Relaxed surfaces of Lu3SnO (Pm-3m)

Miller indices refer to the conventional cell with roughly a = 4.7 Å. A slab's termination, or an adsorbate's site, needn't be the most stable one. Unless it was free, the lattice is the bulk crystal's, which may come from another functional.

A (221) slab (42 Lu, 14 O and 14 Sn atoms, net moment 6.9 μB), relaxed in r2SCAN with the first 24 atoms held:
70
Lattice="6.5614 0 0 0 19.6841 0 0 0 26.0657" pbc="T T F"
Lu 0 7.655 11.486
Sn 3.281 7.655 11.486
Sn 0 17.497 11.486
Lu 3.281 17.497 11.486
O 3.281 0 12.26
Lu 1.64 4.921 12.26
Lu 4.921 4.921 12.26
O 0 9.842 12.26
Lu 1.64 14.763 12.26
Lu 4.921 14.763 12.26
Sn 0 2.187 13.033
Lu 3.281 2.187 13.033
Lu 0 12.029 13.033
Sn 3.281 12.029 13.033
O 3.281 4.374 13.806
Lu 1.64 9.295 13.806
Lu 4.921 9.295 13.806
O 0 14.216 13.806
Lu 1.64 19.137 13.806
Lu 4.921 19.137 13.806
Sn 0 6.561 14.579
Lu 3.281 6.561 14.579
Lu 0 16.403 14.579
Sn 3.281 16.403 14.579
O 2.562 10.998 7.16
O 5.505 1.285 7.409
Lu 3.424 1.414 7.7
Lu 0.56 11.372 7.669
O 3.269 6.881 8.098
Lu 3.201 9.069 8.071
Lu 3.722 12.422 8.145
Lu 6.448 19.123 8.084
Lu 0.076 2.732 8.411
Sn 3.233 18.304 8.515
Sn 6.545 8.631 8.572
Lu 1.626 5.987 9.029
Lu 4.931 5.988 9.028
Lu 1.849 15.52 9.002
Lu 5.028 15.804 9.108
Sn 3.297 3.377 10.04
Sn 6.531 13.169 10.091
Lu 1.635 0.663 10.6
Lu 4.946 10.47 10.624
Lu 4.948 0.687 10.737
Lu 1.712 10.55 10.726
O 6.546 5.599 10.803
O 3.237 15.412 10.782
Lu 4.993 3.667 15.34
O 3.265 8.617 15.262
Lu 1.667 13.529 15.329
O 6.518 18.489 15.284
Lu 1.665 3.746 15.441
Lu 4.915 13.553 15.466
Sn 3.25 1.047 15.974
Sn 0.016 10.839 16.026
Lu 1.65 8.228 17.038
Lu 4.907 8.229 17.037
Lu 1.748 18.096 16.958
Lu 5.13 18.381 17.064
Sn 3.265 5.585 17.493
Sn 6.513 15.596 17.551
Lu 3.357 11.485 17.655
Lu 0.442 1.794 17.92
Lu 6.481 5.147 17.995
O 6.55 7.335 17.968
Lu 3.167 14.777 17.982
Lu 3.84 2.844 18.397
Lu 0.143 12.802 18.365
O 2.225 12.932 18.656
O 5.843 3.219 18.906

A (100) slab (9 Lu, 3 O and 3 Sn atoms), relaxed in r2SCAN with the first 5 atoms held:
15
Lattice="4.6396 0 0 0 4.6396 0 0 0 26.839" pbc="T T F"
Sn 0 0 12.26
Lu 2.32 2.32 12.26
Lu 2.32 0 14.579
Lu 0 2.32 14.579
O 2.32 2.32 14.579
Lu 2.32 2.32 7.596
Sn 0 0 7.729
O 2.32 2.32 9.775
Lu 2.32 0 10.031
Lu 0 2.32 10.031
Lu 2.32 2.32 16.909
Sn 0 0 16.957
Lu 2.32 0 19.293
Lu 0 2.32 19.293
O 2.32 2.32 19.31

A (111) slab (24 Lu, 8 O and 8 Sn atoms, net moment 0.6 μB), relaxed in r2SCAN with the first 18 atoms held:
40
Lattice="6.5614 0 0 0 11.3646 0 0 0 25.9547" pbc="T T F"
Sn 0 0 11.638
Lu 3.281 0 11.638
Lu 1.64 2.841 11.638
Lu 4.921 2.841 11.638
Lu 0 5.682 11.638
Sn 3.281 5.682 11.638
Lu 1.64 8.523 11.638
Lu 4.921 8.523 11.638
O 0 3.788 12.977
O 3.281 9.471 12.977
Lu 0 1.894 14.317
Sn 3.281 1.894 14.317
Lu 1.64 4.735 14.317
Lu 4.921 4.735 14.317
Sn 0 7.576 14.317
Lu 3.281 7.576 14.317
Lu 1.64 10.418 14.317
Lu 4.921 10.418 14.317
O 0 11.363 8.023
Lu 1.664 0.969 8.844
Lu 4.897 0.969 8.844
Lu 1.614 6.642 8.835
Lu 4.947 6.642 8.835
Lu 3.281 3.784 8.865
Lu 0 9.439 8.85
Sn 0 3.796 9.062
Sn 3.281 9.471 9.082
O 3.281 1.899 10.308
O 0 7.575 10.322
O 3.281 5.684 15.633
O 0 11.36 15.647
Sn 0 3.788 16.873
Sn 3.281 9.463 16.893
Lu 1.616 0.925 17.111
Lu 4.945 0.925 17.111
Lu 3.281 3.82 17.105
Lu 1.667 6.617 17.12
Lu 4.895 6.617 17.12
Lu 0 9.474 17.09
O 3.281 1.896 17.931

A (111) slab (12 Lu, 4 O and 4 Sn atoms, net moment 0.1 μB), relaxed in r2SCAN with the first 10 atoms held:
20
Lattice="6.5614 0 0 3.2807 5.6823 0 0 0 24.6153" pbc="T T F"
O 6.561 3.788 10.299
Sn 0 0 11.638
Lu 3.281 0 11.638
Lu 1.64 2.841 11.638
Lu 4.921 2.841 11.638
O 3.281 1.894 12.977
Lu 1.64 0.947 14.317
Lu 4.921 0.947 14.317
Lu 3.281 3.788 14.317
Sn 6.561 3.788 14.317
O 0 0 8.011
Lu 6.561 1.92 8.836
Lu 4.944 4.722 8.836
Lu 8.179 4.722 8.836
Sn 3.281 1.894 9.073
O 0 0 15.602
Sn 3.281 1.894 16.887
Lu 6.561 1.861 17.092
Lu 4.892 4.752 17.092
Lu 8.23 4.752 17.092

A (310) slab (42 Lu, 14 O and 14 Sn atoms, net moment 3.6 μB), relaxed in r2SCAN with the first 24 atoms held:
70
Lattice="9.2792 0 0 0 14.6716 0 0 0 25.5102" pbc="T T F"
Lu 2.32 2.201 11.288
Lu 6.959 2.201 11.288
Lu 2.32 9.537 11.288
Lu 6.959 9.537 11.288
Lu 0 0 12.021
O 2.32 0 12.021
Lu 4.64 0 12.021
O 6.959 0 12.021
Sn 0 7.336 12.021
Sn 4.64 7.336 12.021
Lu 2.32 5.135 12.755
Lu 6.959 5.135 12.755
Lu 2.32 12.471 12.755
Lu 6.959 12.471 12.755
Sn 0 2.934 13.489
Sn 4.64 2.934 13.489
Lu 0 10.27 13.489
O 2.32 10.27 13.489
Lu 4.64 10.27 13.489
O 6.959 10.27 13.489
Lu 2.32 0.734 14.222
Lu 6.959 0.734 14.222
Lu 2.32 8.069 14.222
Lu 6.959 8.069 14.222
Sn 0.012 5.666 7.702
Lu 0.011 12.438 7.743
O 2.075 12.763 7.975
Lu 2.877 10.831 8.216
Lu 6.432 10.785 8.239
Lu 2.165 3.538 8.359
Lu 7.118 3.539 8.354
Lu 0.028 9.063 8.696
Lu 4.65 8.159 8.977
O 2.44 8.749 9.125
O 6.927 8.752 9.115
Sn 0 1.405 9.17
Sn 4.639 1.644 9.156
Lu 2.461 14.025 9.599
Lu 6.828 14.015 9.606
Lu 1.973 6.605 9.762
Lu 7.324 6.598 9.75
Lu 4.64 4.684 10.307
O 2.349 4.387 10.426
O 6.933 4.382 10.417
Sn 4.652 11.769 10.644
Lu 0.004 4.289 10.726
Sn 9.232 11.688 10.69
Lu 4.643 5.982 14.784
Sn 4.593 13.254 14.82
Sn 0.013 13.173 14.866
O 2.294 5.888 15.093
O 6.988 5.883 15.085
Lu 0.001 5.586 15.203
Lu 6.613 3.665 15.748
Lu 2.684 3.672 15.76
Lu 2.189 10.926 15.904
Lu 7.1 10.917 15.911
Sn 4.64 8.865 16.34
O 2.288 1.518 16.395
O 7.08 1.521 16.385
Sn -0.001 8.626 16.354
Lu 0.01 2.111 16.533
Lu 4.668 1.207 16.814
Lu 2.478 6.731 17.156
Lu 6.804 6.733 17.151
Lu 7.517 14.111 17.294
Lu 1.792 14.156 17.271
O 6.714 12.179 17.535
Sn 4.651 4.605 17.808
Lu 4.65 12.504 17.767

A (211) slab (18 Lu, 6 O and 6 Sn atoms, net moment 1.1 μB), relaxed in r2SCAN with the first 10 atoms held:
30
Lattice="6.5614 0 0 0 8.036 0 0 0 25.6576" pbc="T T F"
Lu 1.64 2.679 11.408
Lu 4.921 2.679 11.408
O 0 1.339 12.355
Sn 0 5.357 12.355
Lu 3.281 5.357 12.355
Lu 1.64 0 13.302
Lu 4.921 0 13.302
Lu 0 2.679 14.249
Sn 3.281 2.679 14.249
O 3.281 6.697 14.249
Lu 1.598 0.018 7.594
Lu 4.963 0.018 7.594
Lu 3.281 2.771 8.414
Sn 0 2.642 8.643
O 0 6.699 8.648
Lu 1.624 5.34 9.493
Lu 4.937 5.34 9.493
Sn 3.281 0.031 10.417
O 3.281 3.965 10.417
Lu 0 0.008 10.49
Lu 1.645 5.289 15.081
Lu 4.917 5.289 15.081
Sn 0 8.01 16.068
O 0 4.066 16.195
Lu 3.281 7.872 16.321
Lu 1.624 2.676 17.215
Lu 4.937 2.676 17.215
O 3.281 1.469 17.613
Sn 3.281 5.248 17.881
Lu 0 5.469 17.944

A (210) slab (30 Lu, 10 O and 10 Sn atoms, net moment 1.1 μB), relaxed in r2SCAN with the first 16 atoms held:
50
Lattice="9.2792 0 0 4.6396 10.3744 0 0 0 25.6144" pbc="T T F"
Lu 2.32 0 11.77
Lu 6.959 0 11.77
O 2.32 5.187 11.77
Lu 4.64 5.187 11.77
O 6.959 5.187 11.77
Lu 9.279 5.187 11.77
Sn 4.64 2.075 12.807
Sn 9.279 2.075 12.807
Lu 6.959 7.262 12.807
Lu 11.599 7.262 12.807
Lu 2.32 4.15 13.845
Lu 6.959 4.15 13.845
Lu 4.64 9.337 13.845
O 6.959 9.337 13.845
Lu 9.279 9.337 13.845
O 11.599 9.337 13.845
Lu 7.044 2.279 7.754
Lu 9.258 7.48 7.807
O 7.179 7.529 7.996
Lu 6.513 9.43 8.471
Lu 11.932 9.416 8.575
Sn 4.704 3.976 8.775
Sn 9.249 4.27 8.79
Lu 4.56 0.823 9.42
Lu 11.814 6.137 9.53
O 6.935 1.087 9.636
Lu 6.782 6.156 9.562
O 2.266 0.96 9.69
Lu 9.296 1.276 9.799
Lu 2.425 3.103 10.629
Sn 4.642 8.318 10.795
Sn 9.351 8.295 10.809
Lu 6.851 3.068 10.853
Lu 2.406 1.077 14.766
Sn 4.652 6.232 14.802
Sn 9.294 6.204 14.825
Lu 6.857 1.074 14.952
Lu 9.221 2.878 15.855
O 2.307 3.067 15.967
O 6.944 3.242 15.96
Lu 7.184 8.356 16.008
Lu 11.398 8.38 16.098
Lu 4.679 3.316 16.187
Sn 4.586 0.175 16.827
Sn 4.684 10.25 16.832
Lu 7.384 5.135 17.11
Lu 11.256 5.091 17.097
O 11.896 7.015 17.636
Lu 4.687 7.109 17.787
Lu 2.245 1.847 17.872

A (311) slab (24 Lu, 8 O and 8 Sn atoms, net moment 0.9 μB), relaxed in r2SCAN with the first 15 atoms held:
40
Lattice="6.5614 0 0 3.2807 10.8808 0 0 0 27.1305" pbc="T T F"
Lu 1.64 4.451 11.817
Lu 4.921 4.451 11.817
Lu 3.281 9.892 11.817
Sn 6.561 9.892 11.817
O 3.281 2.967 12.516
Lu 1.64 1.484 13.216
Lu 4.921 1.484 13.216
Sn 3.281 6.924 13.216
Lu 6.561 6.924 13.216
O 0 0 13.915
Lu 3.281 3.957 14.614
Sn 6.561 3.957 14.614
Lu 4.921 9.397 14.614
Lu 8.202 9.397 14.614
O 6.561 7.913 15.314
Lu 3.281 7.779 7.727
Sn 6.561 7.899 7.812
Lu 4.91 10.395 8.932
Lu 8.213 10.395 8.932
Lu 6.561 4.96 8.975
Sn 3.281 5.069 9.131
O 3.281 8.851 9.708
Lu 3.281 2.16 10.251
Sn 6.561 1.968 10.432
Lu 4.941 7.458 10.535
Lu 8.182 7.458 10.535
O 6.561 5.857 11
Sn 3.281 1.016 15.986
Lu 6.561 0.97 15.99
Lu 4.906 6.436 16.077
Lu 8.216 6.436 16.077
O 3.281 4.995 16.788
Sn 3.281 8.983 17.332
Lu 1.663 3.481 17.382
Lu 4.899 3.481 17.382
Lu 6.561 8.911 17.474
O 6.561 2.011 18.043
Lu 1.608 0.588 18.895
Lu 4.954 0.588 18.895
O 6.561 10.235 19.122

A (210) slab (30 Lu, 10 O and 10 Sn atoms, net moment 1.3 μB), relaxed in r2SCAN with the first 16 atoms held:
50
Lattice="9.2792 0 0 0 10.3744 0 0 0 25.6144" pbc="T T F"
Lu 2.32 0 11.77
Lu 6.959 0 11.77
Lu 0 5.187 11.77
O 2.32 5.187 11.77
Lu 4.64 5.187 11.77
O 6.959 5.187 11.77
Lu 2.32 3.112 12.807
Lu 6.959 3.112 12.807
Sn 0 8.3 12.807
Sn 4.64 8.3 12.807
Lu 0 1.037 13.845
O 2.32 1.037 13.845
Lu 4.64 1.037 13.845
O 6.959 1.037 13.845
Lu 2.32 6.225 13.845
Lu 6.959 6.225 13.845
Lu 4.655 2.387 7.707
Lu 2.269 8.074 7.745
O 6.699 2.808 7.963
Lu 7.445 0.925 8.466
Lu 1.896 0.904 8.591
Sn 4.59 6.238 8.757
Sn 0.037 6.252 8.843
Lu 4.729 9.571 9.396
Lu 2.301 4.188 9.524
Lu 7.014 4.202 9.505
O 2.382 9.254 9.633
O 7.039 9.42 9.697
Lu 0.003 9.131 9.817
Lu 6.849 7.282 10.607
Sn 0.001 2.1 10.805
Sn 4.572 2.077 10.811
Lu 2.44 7.278 10.827
Sn 4.64 4.125 14.809
Sn 9.212 4.148 14.803
Lu 7.08 9.321 14.787
Lu 2.21 9.317 15.007
Lu 4.643 7.468 15.797
O 2.399 7.179 15.918
O 7.021 7.345 15.982
Lu 2.374 2.022 16.11
Lu 6.941 2.037 16.09
Lu 0.09 7.028 16.218
Sn 4.677 10.347 16.771
Sn 9.23 10.361 16.857
Lu 6.536 5.32 17.024
Lu 2.805 5.299 17.149
O 2.059 3.417 17.652
Lu 0.015 3.837 17.907
Lu 6.908 8.525 17.869

A (110) slab (24 Lu, 8 O and 8 Sn atoms), relaxed in r2SCAN with the first 14 atoms held:
40
Lattice="6.5614 0 0 0 9.2792 0 0 0 28.3627" pbc="T T F"
Lu 1.64 2.32 12.541
Lu 4.921 2.32 12.541
Lu 1.64 6.959 12.541
Lu 4.921 6.959 12.541
Lu 0 0 14.181
Sn 3.281 0 14.181
O 0 2.32 14.181
Lu 0 4.64 14.181
Sn 3.281 4.64 14.181
O 0 6.959 14.181
Lu 1.64 2.32 15.822
Lu 4.921 2.32 15.822
Lu 1.64 6.959 15.822
Lu 4.921 6.959 15.822
Lu 0 0.001 7.429
Sn 3.281 0.032 7.777
O 0 7.288 7.953
Lu 1.658 2.39 9.186
Lu 4.903 2.39 9.186
Lu 1.662 6.859 9.164
Lu 4.899 6.859 9.164
O 3.281 6.944 10.828
Sn 0 0.044 10.851
O 3.281 2.317 10.862
Sn 0 4.636 10.921
Lu 3.281 9.272 10.902
Lu 3.281 4.634 11.023
Lu 3.281 9.274 17.34
Sn 0 9.275 17.442
O 3.281 2.305 17.535
Lu 3.281 4.632 17.461
Sn 0 4.683 17.512
O 3.281 6.957 17.501
Lu 1.662 2.22 19.198
Lu 4.899 2.22 19.198
Lu 1.658 7.03 19.177
Lu 4.903 7.03 19.177
O 0 2.649 20.409
Sn 3.281 4.672 20.586
Lu 0 4.641 20.934
